K2HfH2F4 (Amm2)

This crystal was derived from K2HfH6 (P-62m; itself a constructed crystal) by replacing 66.7% of the H by F in an ordered pattern.

Method
Structure relaxed by r2SCAN in the program VASP. Also run on that structure: G0W0@HSE06 (VASP).

Computing times, on virtual CPUs of a shared Intel Xeon server
Method | k-points | One run
r2SCAN (VASP) | 5×5×8 | not given
rSCAN (GPAW) | 5×5×8 | 6.2 min on 2 CPUs
TASK (VASP) | 5×5×8 | not given
DD-PBE0 (VASP) | 3×3×5 | not given
HSE06 (VASP) | 3×3×5 | not given
G0W0@HSE06 (VASP) | 2×2×4 | not given
evGW@r2SCAN (VASP) | 2×2×4 | not given
One run is the wall time to compute the 9-atom cell from scratch, at fixed geometry with those k-points, plus any analysis of its bands, orbitals and charges, which differs between methods. One run of DD-PBE0 (VASP) leaves out the run for its permittivity. Semilocal runs correct the energies, forces and stresses of HSE06 (VASP) for a coarse k-mesh, and a single run's time leaves them out.

The G0W0@HSE06 gap is rough, as its basis and k-mesh aren't fully converged.

Structure
The crystal is orthorhombic (Amm2). Its primitive cell in JSON:
{"lattice_angstrom": [[6.351, 0.0, 0.0], [-3.1755, 5.5395, 0.0], [0.0, 0.0, 3.2959]], "species": ["F", "F", "F", "F", "H", "H", "K", "K", "Hf"], "fractional": [[0.2289, 0.0, 0.0], [0.6718, 0.0, 0.5], [0.3173, 0.3361, 0.5], [0.9812, 0.6639, 0.5], [0.8049, 0.8115, 0.0], [0.9934, 0.1885, 0.0], [0.3335, 0.6634, 0.0], [0.6701, 0.3366, 0.0], [0.999, 0.0, 0.5]]}

Stability
At 0 K, PBEsol in the program GPAW finds no imaginary vibration at the zone centre, though the machine-learned potential SevenNet-l3i5 finds it unstable, with imaginary vibration in a supercell of 18 atoms (down to 109i cm⁻¹).

Properties
Property | r2SCAN | G0W0@HSE06
Band gap (eV) | 4.09 | 6.84
Formation energy (eV/atom) | −2.608 | n/a
Volume per atom (Å³) | 12.88 | n/a
Bulk modulus (GPa) | 58 | n/a

In r2SCAN the gap is direct; the valence edge is mainly H s and F p; the conduction edge is mainly Hf d. evGW@r2SCAN tends to overestimate gaps. The self-consistent evGW@r2SCAN in the program VASP gives a band gap of 7.46 eV. The machine-learned potential SevenNet-l3i5 disagrees on the volume per atom, giving 14.36 Å³. TASK in the program GPAW has no result, as it didn't converge within the allowed steps.